Relaxed structures: I4/mmm Mn2Au(001) on Pmn21 Ag3PS4(110)

6 cells of Mn2Au(001) on 1 of Ag3PS4(110), with [010] along [001]; the film is strained by +2.9% and −1.9% in the plane and −0.5% along its normal. The learned potential PET-MAD placed the film on the substrate, for up to three pairs of terminations. DFT then relaxed up to 6 Å on each side of the interface, with the rest of the substrate held and the rest of the film rigid, and the same atoms of each slab alone.

The strained slab of I4/mmm Mn2Au(001) alone (18 Au and 36 Mn atoms), relaxed in r2SCAN+rVV10:
54
Lattice="6.4887 0 0 0 10.2028 0 0 0 25.6" pbc="T T F"
Mn 3.043 2.911 7.191
Mn 6.287 2.911 7.191
Mn 3.043 6.312 7.191
Mn 6.287 6.312 7.191
Mn 3.043 9.713 7.191
Mn 6.287 9.713 7.191
Mn 1.421 1.211 8.527
Mn 4.665 1.211 8.527
Mn 1.421 4.612 8.527
Mn 4.665 4.612 8.527
Mn 1.421 8.013 8.527
Mn 4.665 8.013 8.527
Au 3.043 2.911 9.994
Au 6.287 2.911 9.994
Au 3.043 6.312 9.994
Au 6.287 6.312 9.994
Au 3.043 9.713 9.994
Au 6.287 9.713 9.994
Mn 1.421 1.211 11.403
Mn 4.665 1.211 11.403
Mn 1.421 4.612 11.403
Mn 4.665 4.612 11.403
Mn 1.421 8.013 11.403
Mn 4.665 8.013 11.403
Mn 3.043 2.911 12.774
Mn 6.287 2.911 12.774
Mn 3.043 6.312 12.774
Mn 6.287 6.312 12.774
Mn 3.043 9.713 12.774
Mn 6.287 9.713 12.774
Au 1.421 1.211 14.193
Au 4.665 1.211 14.193
Au 1.421 4.612 14.193
Au 4.665 4.612 14.193
Au 1.421 8.013 14.193
Au 4.665 8.013 14.193
Mn 3.043 2.911 15.611
Mn 6.287 2.911 15.611
Mn 3.043 6.312 15.611
Mn 6.287 6.312 15.611
Mn 3.043 9.713 15.611
Mn 6.287 9.713 15.611
Mn 1.421 1.211 16.978
Mn 4.665 1.211 16.978
Mn 1.421 4.612 16.978
Mn 4.665 4.612 16.978
Mn 1.421 8.013 16.978
Mn 4.665 8.013 16.978
Au 3.043 2.911 18.396
Au 6.287 2.911 18.396
Au 3.043 6.312 18.396
Au 6.287 6.312 18.396
Au 3.043 9.713 18.396
Au 6.287 9.713 18.396
